Relaxed structures from a DFT study of one Ga atom on free-standing graphene with a trivacancy

They can include metastable forms and reference structures, such as a clean host or a free molecule. Learned potentials proposed many of the starting structures, and made any amorphous part.

A slab (C69Ga), relaxed in r2SCAN+rVV10:
70
Lattice="14.7285 0 0 -7.3642 12.7552 0 0 0 14" pbc="T T F"
C 9.806 5.83 6.145
C 7.363 5.858 6.138
C 6.149 6.587 6.14
C 8.576 6.588 6.138
C 6.164 8.059 6.14
C 8.564 8.059 6.14
C 7.363 8.872 6.13
C 7.366 10.48 6.124
C 4.902 0.114 6.232
C 7.362 0.125 6.218
C 9.82 0.116 6.218
C 2.386 1.389 6.222
C 12.337 1.396 6.212
C 4.897 1.527 6.202
C 9.827 1.527 6.189
C 7.362 1.551 6.195
C 3.638 2.17 6.195
C 11.083 2.173 6.182
C 6.129 2.257 6.185
C 8.592 2.258 6.178
C -1.231 3.624 6.185
C 1.229 3.624 6.186
C 3.667 3.628 6.173
C 11.058 3.63 6.163
C 6.136 3.684 6.163
C 8.589 3.686 6.157
C -0.002 4.333 6.185
C -2.457 4.353 6.157
C 2.451 4.352 6.161
C 4.899 4.379 6.161
C 7.362 4.412 6.15
C 9.824 4.381 6.152
C -2.465 5.785 6.156
C -0.001 5.762 6.175
C 2.464 5.783 6.16
C 4.921 5.83 6.15
C -3.693 6.524 6.155
C -1.228 6.477 6.173
C 1.225 6.477 6.174
C 3.689 6.523 6.159
C -1.224 7.898 6.193
C 1.225 7.899 6.191
C -3.696 7.957 6.174
C 3.695 7.955 6.173
C -2.449 8.617 6.198
C -0.001 8.608 6.207
C 2.447 8.616 6.194
C -4.922 8.718 6.168
C 4.919 8.716 6.166
C -2.43 10.032 6.222
C 0 10.035 6.226
C 2.431 10.032 6.214
C -4.899 10.149 6.193
C 4.901 10.147 6.187
C -3.627 10.739 6.223
C -1.214 10.747 6.233
C 1.211 10.748 6.227
C 3.626 10.74 6.211
C -5.982 11.096 6.169
C 5.987 11.083 6.168
C -3.681 12.14 6.237
C 3.677 12.142 6.222
C -1.226 12.166 6.231
C 1.223 12.167 6.224
C -4.988 12.665 6.212
C 4.976 12.674 6.203
C -1.203 2.19 6.268
C 1.197 2.188 6.274
C -0.002 1.492 6.432
Ga 0.004 0.005 7.876

A slab (C69Ga, net moment 1 μB), relaxed in r2SCAN+rVV10:
70
Lattice="14.7285 0 0 -7.3642 12.7552 0 0 0 14" pbc="T T F"
C 2.588 0.285 6.54
C 2.575 1.655 6.731
C -3.659 12.253 6.82
C 0.107 1.58 6.927
C 1.287 2.333 6.852
Ga -6.564 12.555 6.859
C 4.944 0.175 6.988
C 4.966 1.593 7.033
C 3.764 2.338 6.972
C 1.259 3.722 7.034
C -3.74 10.819 7.025
C -1.136 2.182 7.129
C 3.728 3.735 7.136
C 0.007 4.379 7.136
C 2.484 4.426 7.132
C -2.52 10.092 7.125
C -1.267 10.783 7.148
C -1.218 12.201 7.13
C 7.377 0.14 7.231
C 6.188 2.285 7.195
C -1.198 3.628 7.17
C -0.018 5.803 7.211
C -1.249 6.512 7.238
C -1.271 7.938 7.235
C -2.504 8.662 7.214
C -4.998 10.117 7.201
C -0.053 10.062 7.24
C 9.832 0.107 7.345
C 12.389 1.372 7.279
C 9.869 1.515 7.338
C 7.404 1.56 7.254
C 11.132 2.159 7.319
C 8.637 2.251 7.325
C 11.096 3.614 7.309
C 6.174 3.699 7.283
C -2.429 4.35 7.257
C 4.941 4.42 7.273
C -2.463 5.785 7.262
C 2.453 5.823 7.256
C -3.693 6.515 7.302
C 1.203 6.511 7.254
C 1.183 7.924 7.298
C -3.723 7.95 7.267
C -0.046 8.639 7.255
C -4.955 8.682 7.301
C 1.173 10.758 7.307
C 8.464 10.769 7.306
C 1.223 12.17 7.302
C 8.626 3.669 7.354
C 7.397 4.395 7.363
C 9.86 4.359 7.351
C 4.914 5.826 7.366
C 7.371 5.82 7.412
C 9.824 5.798 7.357
C 3.675 6.524 7.354
C 6.134 6.525 7.428
C 8.586 6.535 7.404
C 3.648 7.935 7.408
C 8.546 7.976 7.398
C 2.405 8.62 7.368
C 7.288 8.679 7.445
C 2.385 10.032 7.377
C 7.232 10.133 7.422
C 3.587 10.717 7.419
C 5.951 10.865 7.429
C 3.68 12.12 7.383
C 4.962 12.675 7.354
C 6.098 7.941 7.46
C 4.867 8.64 7.456
C 4.831 10.063 7.45
